Relaxed structures from a DFT study of gaseous TaOCl; name: chlorooxotantalum

They can include metastable forms and fragments. An ion may have rearranged or come apart. Learned potentials proposed many of the starting structures.

The neutral form of TaOCl (1 Cl, 1 O and 1 Ta atoms, singlet), relaxed in ωB97X-D3(BJ):
3
pbc="F F F"
Ta 0.013 0.074 0.741
O 1.575 -0.189 0.139
Cl -1.588 0.114 -0.88

The cation of TaOCl (1 Cl, 1 O and 1 Ta atoms, charge +1, doublet), relaxed in ωB97X-D3(BJ):
3
pbc="F F F"
Ta 0.005 0.12 0.785
O 1.47 -0.194 0.056
Cl -1.476 0.074 -0.842

The anion of TaOCl (1 Cl, 1 O and 1 Ta atoms, charge -1, doublet), relaxed in ωB97X-D3(BJ):
3
pbc="F F F"
Ta 0.018 0.088 0.631
O 1.711 -0.185 0.385
Cl -1.729 0.097 -1.016
